Relaxed structures from a DFT study of these cases:
- PCl3 adsorbed on bare Ge(100), with buckled dimers (p(2×2))
- the reaction PCl3 → PCl2* + Cl* on bare Ge(100), with buckled dimers (p(2×2))

They can include metastable forms and reference structures, such as a clean host or a free molecule. Learned potentials proposed many of the starting structures, and made any amorphous part.

A slab (Cl3Ge56H16P), relaxed in r2SCAN+rVV10 with the first 32 atoms held:
76
Lattice="11.3135 0 0 0 11.3135 0 0 0 27.5" pbc="T T F"
H 3.683 0.842 6.007
H 9.322 0.855 6
H 4.815 1.974 6.007
H 10.459 1.992 6
H 0.855 3.665 6
H 6.498 3.683 6.007
H 1.992 4.802 6
H 7.63 4.815 6.007
H 3.665 6.511 6
H 9.34 6.498 6.007
H 4.802 7.648 6
H 10.472 7.63 6.007
H 0.842 9.34 6.007
H 6.511 9.322 6
H 1.974 10.472 6.007
H 7.648 10.459 6
Ge 2.828 0 6.938
Ge 8.485 0 6.938
Ge 0 2.828 6.938
Ge 5.657 2.828 6.938
Ge 2.828 5.657 6.938
Ge 8.485 5.657 6.938
Ge 0 8.485 6.938
Ge 5.657 8.485 6.938
Ge 1.414 1.414 8.352
Ge 7.071 1.414 8.352
Ge 4.243 4.243 8.352
Ge 9.899 4.243 8.352
Ge 1.414 7.071 8.352
Ge 7.071 7.071 8.352
Ge 4.243 9.899 8.352
Ge 9.899 9.899 8.352
Ge 11.307 0.013 9.757
Ge 8.529 2.786 9.76
Ge 2.78 2.877 9.757
Ge 0.008 5.649 9.763
Ge 5.644 5.663 9.757
Ge 2.871 8.441 9.76
Ge 8.448 8.522 9.759
Ge 5.667 11.304 9.759
Ge 4.217 1.439 11.07
Ge 7.088 4.223 11.077
Ge 9.881 7.09 11.093
Ge 1.434 9.882 11.077
Ge 9.931 1.401 11.261
Ge 1.392 4.265 11.269
Ge 4.256 7.04 11.261
Ge 7.056 9.914 11.252
Ge 2.832 0.005 12.458
Ge 5.652 2.824 12.459
Ge 8.487 5.637 12.465
Ge 0.021 8.485 12.467
Ge 0.008 2.833 12.738
Ge 2.824 5.65 12.739
Ge 5.67 8.462 12.699
Ge 8.509 11.299 12.699
Ge 7.125 1.552 14.019
Ge 4.104 9.848 14.018
Ge 1.576 1.437 14.067
Ge 4.217 4.08 14.068
Ge 9.725 4.218 14.052
Ge 7.231 7.09 14.051
Ge 1.441 7.246 14.053
Ge 9.878 9.738 14.053
Ge 5.012 0.647 14.802
Ge 6.362 4.948 14.831
Ge 0.707 10.607 14.832
Ge 10.64 6.331 14.991
Ge 3.333 2.322 15.642
Ge 8.033 3.238 15.649
Ge 2.42 8.939 15.65
Ge 8.885 8.083 15.686
P 11.229 5.742 17.226
Cl 1.349 4.308 17.325
Cl 0.647 7.258 18.35
Cl 9.713 5.01 18.351

A slab (Cl3Ge56H16P), relaxed in r2SCAN+rVV10 with the first 32 atoms held:
76
Lattice="11.3135 0 0 0 11.3135 0 0 0 27.5" pbc="T T F"
H 3.683 0.842 6.007
H 9.322 0.855 6
H 4.815 1.974 6.007
H 10.459 1.992 6
H 0.855 3.665 6
H 6.498 3.683 6.007
H 1.992 4.802 6
H 7.63 4.815 6.007
H 3.665 6.511 6
H 9.34 6.498 6.007
H 4.802 7.648 6
H 10.472 7.63 6.007
H 0.842 9.34 6.007
H 6.511 9.322 6
H 1.974 10.472 6.007
H 7.648 10.459 6
Ge 2.828 0 6.938
Ge 8.485 0 6.938
Ge 0 2.828 6.938
Ge 5.657 2.828 6.938
Ge 2.828 5.657 6.938
Ge 8.485 5.657 6.938
Ge 0 8.485 6.938
Ge 5.657 8.485 6.938
Ge 1.414 1.414 8.352
Ge 7.071 1.414 8.352
Ge 4.243 4.243 8.352
Ge 9.899 4.243 8.352
Ge 1.414 7.071 8.352
Ge 7.071 7.071 8.352
Ge 4.243 9.899 8.352
Ge 9.899 9.899 8.352
Ge 11.306 0.01 9.757
Ge 8.53 2.782 9.761
Ge 2.782 2.874 9.757
Ge 0.006 5.651 9.761
Ge 5.65 5.663 9.761
Ge 2.875 8.438 9.759
Ge 8.438 8.531 9.758
Ge 5.667 11.305 9.759
Ge 4.222 1.44 11.074
Ge 7.096 4.22 11.083
Ge 9.874 7.098 11.079
Ge 1.441 9.882 11.072
Ge 9.922 1.389 11.262
Ge 1.389 4.263 11.261
Ge 4.266 7.045 11.262
Ge 7.048 9.92 11.263
Ge 2.838 0 12.459
Ge 5.651 2.83 12.469
Ge 8.491 5.653 12.47
Ge 0 8.499 12.454
Ge 11.312 2.826 12.72
Ge 2.821 5.658 12.716
Ge 5.661 8.478 12.72
Ge 8.489 11.307 12.72
Ge 1.563 1.431 14.04
Ge 1.431 7.233 14.027
Ge 7.104 1.562 14.052
Ge 4.207 4.101 14.06
Ge 9.745 4.205 14.058
Ge 7.231 7.102 14.063
Ge 9.866 9.74 14.066
Ge 4.084 9.85 14.053
Ge 4.978 0.665 14.832
Ge 6.35 4.965 14.835
Ge 0.694 10.612 14.843
Ge 10.627 6.335 14.862
Ge 3.28 2.359 15.626
Ge 8.036 3.27 15.665
Ge 8.926 8.042 15.695
Ge 2.379 8.909 15.666
Cl 1.356 5.159 17.028
Cl 11.256 2.317 17.34
P 1.425 3.451 18.225
Cl 0.375 4.155 19.866

A slab (Cl3Ge56H16P), relaxed in r2SCAN+rVV10 with the first 32 atoms held:
76
Lattice="11.3135 0 0 0 11.3135 0 0 0 27.5" pbc="T T F"
H 3.683 0.842 6.007
H 9.322 0.855 6
H 4.815 1.974 6.007
H 10.459 1.992 6
H 0.855 3.665 6
H 6.498 3.683 6.007
H 1.992 4.802 6
H 7.63 4.815 6.007
H 3.665 6.511 6
H 9.34 6.498 6.007
H 4.802 7.648 6
H 10.472 7.63 6.007
H 0.842 9.34 6.007
H 6.511 9.322 6
H 1.974 10.472 6.007
H 7.648 10.459 6
Ge 2.828 0 6.938
Ge 8.485 0 6.938
Ge 0 2.828 6.938
Ge 5.657 2.828 6.938
Ge 2.828 5.657 6.938
Ge 8.485 5.657 6.938
Ge 0 8.485 6.938
Ge 5.657 8.485 6.938
Ge 1.414 1.414 8.352
Ge 7.071 1.414 8.352
Ge 4.243 4.243 8.352
Ge 9.899 4.243 8.352
Ge 1.414 7.071 8.352
Ge 7.071 7.071 8.352
Ge 4.243 9.899 8.352
Ge 9.899 9.899 8.352
Ge 11.307 0.014 9.756
Ge 8.52 2.788 9.759
Ge 2.784 2.873 9.754
Ge 0 5.656 9.767
Ge 5.643 5.661 9.758
Ge 2.869 8.451 9.757
Ge 8.446 8.525 9.763
Ge 5.676 11.294 9.759
Ge 4.225 1.428 11.062
Ge 7.097 4.234 11.089
Ge 9.87 7.097 11.105
Ge 1.418 9.871 11.084
Ge 9.916 1.394 11.247
Ge 4.267 7.059 11.246
Ge 1.397 4.262 11.254
Ge 7.06 9.913 11.269
Ge 2.836 0.003 12.449
Ge 5.648 2.812 12.454
Ge 8.495 5.63 12.491
Ge 0.026 8.471 12.486
Ge 11.268 2.864 12.697
Ge 2.795 5.708 12.694
Ge 5.683 8.452 12.72
Ge 8.522 11.292 12.72
Ge 1.43 1.366 13.989
Ge 7.166 1.587 14.034
Ge 4.297 4.238 13.983
Ge 4.078 9.818 14.026
Ge 9.776 4.275 14.064
Ge 7.274 7.12 14.093
Ge 1.388 7.202 14.064
Ge 9.859 9.702 14.087
Ge 5.133 0.533 14.841
Ge 6.447 4.973 14.877
Ge 0.692 10.526 14.87
Ge 3.369 2.304 15.152
Ge 10.754 6.223 15.21
Ge 8.117 3.251 15.671
Ge 2.419 8.864 15.667
Ge 8.956 8.024 15.752
Cl 0.211 5.452 17.141
P 3.055 2.584 17.482
Cl 3.129 0.543 17.889
Cl 5.013 3.163 17.873

A slab (Cl3Ge56H16P), relaxed in r2SCAN+rVV10 with the first 32 atoms held:
76
Lattice="11.3135 0 0 0 11.3135 0 0 0 27.5" pbc="T T F"
H 3.683 0.842 6.007
H 9.322 0.855 6
H 4.815 1.974 6.007
H 10.459 1.992 6
H 0.855 3.665 6
H 6.498 3.683 6.007
H 1.992 4.802 6
H 7.63 4.815 6.007
H 3.665 6.511 6
H 9.34 6.498 6.007
H 4.802 7.648 6
H 10.472 7.63 6.007
H 0.842 9.34 6.007
H 6.511 9.322 6
H 1.974 10.472 6.007
H 7.648 10.459 6
Ge 2.828 0 6.938
Ge 8.485 0 6.938
Ge 0 2.828 6.938
Ge 5.657 2.828 6.938
Ge 2.828 5.657 6.938
Ge 8.485 5.657 6.938
Ge 0 8.485 6.938
Ge 5.657 8.485 6.938
Ge 1.414 1.414 8.352
Ge 7.071 1.414 8.352
Ge 4.243 4.243 8.352
Ge 9.899 4.243 8.352
Ge 1.414 7.071 8.352
Ge 7.071 7.071 8.352
Ge 4.243 9.899 8.352
Ge 9.899 9.899 8.352
Ge 11.303 0.01 9.759
Ge 8.522 2.791 9.759
Ge 2.786 2.873 9.76
Ge 0.014 5.649 9.756
Ge 5.649 5.665 9.763
Ge 2.876 8.437 9.758
Ge 8.441 8.527 9.76
Ge 5.662 11.301 9.757
Ge 4.221 1.432 11.08
Ge 7.088 4.223 11.093
Ge 9.883 7.089 11.075
Ge 1.438 9.873 11.071
Ge 9.914 1.4 11.252
Ge 1.402 4.274 11.262
Ge 4.265 7.048 11.269
Ge 7.04 9.913 11.26
Ge 5.634 2.831 12.469
Ge 8.486 5.674 12.463
Ge 0.003 8.487 12.458
Ge 2.822 11.307 12.46
Ge 8.462 0.014 12.698
Ge 11.3 2.852 12.7
Ge 2.833 5.664 12.741
Ge 5.651 8.481 12.736
Ge 1.551 1.467 14.021
Ge 7.249 7.095 14.046
Ge 9.847 9.761 14.017
Ge 7.094 1.576 14.053
Ge 4.216 4.07 14.06
Ge 9.74 4.224 14.053
Ge 1.439 7.235 14.07
Ge 4.082 9.875 14.066
Ge 4.954 0.704 14.832
Ge 10.607 6.367 14.833
Ge 0.646 10.667 14.803
Ge 6.332 4.986 14.993
Ge 8.934 8.079 15.648
Ge 2.326 8.993 15.643
Ge 3.241 2.37 15.652
Ge 8.084 3.231 15.686
P 5.781 5.617 17.224
Cl 4.459 7.153 17.321
Cl 4.922 4.165 18.342
Cl 7.347 6.223 18.357

A slab (Cl3Ge56H16P), relaxed in r2SCAN+rVV10 with the first 32 atoms held:
76
Lattice="11.3135 0 0 0 11.3135 0 0 0 27.5" pbc="T T F"
H 3.683 0.842 6.007
H 9.322 0.855 6
H 4.815 1.974 6.007
H 10.459 1.992 6
H 0.855 3.665 6
H 6.498 3.683 6.007
H 1.992 4.802 6
H 7.63 4.815 6.007
H 3.665 6.511 6
H 9.34 6.498 6.007
H 4.802 7.648 6
H 10.472 7.63 6.007
H 0.842 9.34 6.007
H 6.511 9.322 6
H 1.974 10.472 6.007
H 7.648 10.459 6
Ge 2.828 0 6.938
Ge 8.485 0 6.938
Ge 0 2.828 6.938
Ge 5.657 2.828 6.938
Ge 2.828 5.657 6.938
Ge 8.485 5.657 6.938
Ge 0 8.485 6.938
Ge 5.657 8.485 6.938
Ge 1.414 1.414 8.352
Ge 7.071 1.414 8.352
Ge 4.243 4.243 8.352
Ge 9.899 4.243 8.352
Ge 1.414 7.071 8.352
Ge 7.071 7.071 8.352
Ge 4.243 9.899 8.352
Ge 9.899 9.899 8.352
Ge 11.305 0.013 9.759
Ge 8.516 2.79 9.753
Ge 2.787 2.87 9.757
Ge 0.003 5.662 9.765
Ge 5.645 5.662 9.763
Ge 2.874 8.441 9.754
Ge 8.448 8.525 9.767
Ge 5.68 11.29 9.753
Ge 4.251 1.436 11.056
Ge 7.105 4.232 11.092
Ge 9.879 7.099 11.112
Ge 1.435 9.872 11.074
Ge 9.901 1.395 11.243
Ge 1.39 4.268 11.25
Ge 4.26 7.054 11.257
Ge 7.05 9.908 11.272
Ge 2.857 0.003 12.423
Ge 5.634 2.839 12.455
Ge 8.464 5.686 12.492
Ge 0.011 8.512 12.501
Ge 8.481 0.005 12.721
Ge 11.249 2.878 12.682
Ge 2.798 5.682 12.707
Ge 5.671 8.452 12.731
Ge 1.424 1.356 13.916
Ge 7.134 1.614 14.046
Ge 4.321 4.228 13.985
Ge 4.061 9.816 14.03
Ge 9.703 4.22 14.082
Ge 7.194 7.04 14.082
Ge 1.427 7.221 14.086
Ge 9.826 9.744 14.093
Ge 5.097 0.55 14.81
Ge 10.583 6.361 14.84
Ge 0.657 10.583 14.914
Ge 3.325 2.3 15.127
Ge 6.256 5.069 15.245
Ge 8.045 3.261 15.74
Ge 8.883 8.028 15.674
Ge 2.406 8.9 15.71
Cl 1.246 4.107 16.926
Cl 5.407 5.686 17.192
P 2.701 2.694 17.383
Cl 1.542 0.985 17.669

A slab (Cl3Ge56H16P), relaxed in r2SCAN+rVV10 with the first 32 atoms held:
76
Lattice="11.3135 0 0 0 11.3135 0 0 0 27.5" pbc="T T F"
H 3.683 0.842 6.007
H 9.322 0.855 6
H 4.815 1.974 6.007
H 10.459 1.992 6
H 0.855 3.665 6
H 6.498 3.683 6.007
H 1.992 4.802 6
H 7.63 4.815 6.007
H 3.665 6.511 6
H 9.34 6.498 6.007
H 4.802 7.648 6
H 10.472 7.63 6.007
H 0.842 9.34 6.007
H 6.511 9.322 6
H 1.974 10.472 6.007
H 7.648 10.459 6
Ge 2.828 0 6.938
Ge 8.485 0 6.938
Ge 0 2.828 6.938
Ge 5.657 2.828 6.938
Ge 2.828 5.657 6.938
Ge 8.485 5.657 6.938
Ge 0 8.485 6.938
Ge 5.657 8.485 6.938
Ge 1.414 1.414 8.352
Ge 7.071 1.414 8.352
Ge 4.243 4.243 8.352
Ge 9.899 4.243 8.352
Ge 1.414 7.071 8.352
Ge 7.071 7.071 8.352
Ge 4.243 9.899 8.352
Ge 9.899 9.899 8.352
Ge 11.301 0.009 9.755
Ge 8.519 2.789 9.756
Ge 2.794 2.863 9.759
Ge 0.004 5.658 9.767
Ge 5.646 5.669 9.755
Ge 2.868 8.441 9.755
Ge 8.443 8.529 9.766
Ge 5.678 11.298 9.759
Ge 4.241 1.43 11.078
Ge 7.086 4.229 11.078
Ge 9.88 7.108 11.106
Ge 1.432 9.881 11.07
Ge 9.903 1.387 11.249
Ge 1.398 4.259 11.249
Ge 4.267 7.055 11.254
Ge 7.055 9.915 11.277
Ge 2.873 11.265 12.427
Ge 5.692 2.808 12.46
Ge 8.487 5.647 12.475
Ge 0.014 8.507 12.496
Ge 8.489 0.007 12.739
Ge 11.286 2.842 12.684
Ge 2.81 5.675 12.703
Ge 5.649 8.477 12.73
Ge 1.47 1.328 13.921
Ge 4.288 4.178 14.008
Ge 4.077 9.863 14.047
Ge 7.094 1.576 14.055
Ge 9.75 4.208 14.07
Ge 7.226 7.1 14.067
Ge 1.453 7.228 14.078
Ge 9.856 9.747 14.099
Ge 10.623 6.352 14.843
Ge 6.431 4.946 14.886
Ge 0.698 10.559 14.922
Ge 5.182 0.461 15.136
Ge 3.383 2.21 15.164
Ge 8.086 3.217 15.702
Ge 8.921 8.029 15.689
Ge 2.445 8.887 15.714
Cl 1.156 4.022 16.839
Cl 5.586 0.057 17.26
P 2.674 2.691 17.374
Cl 1.595 0.949 17.702
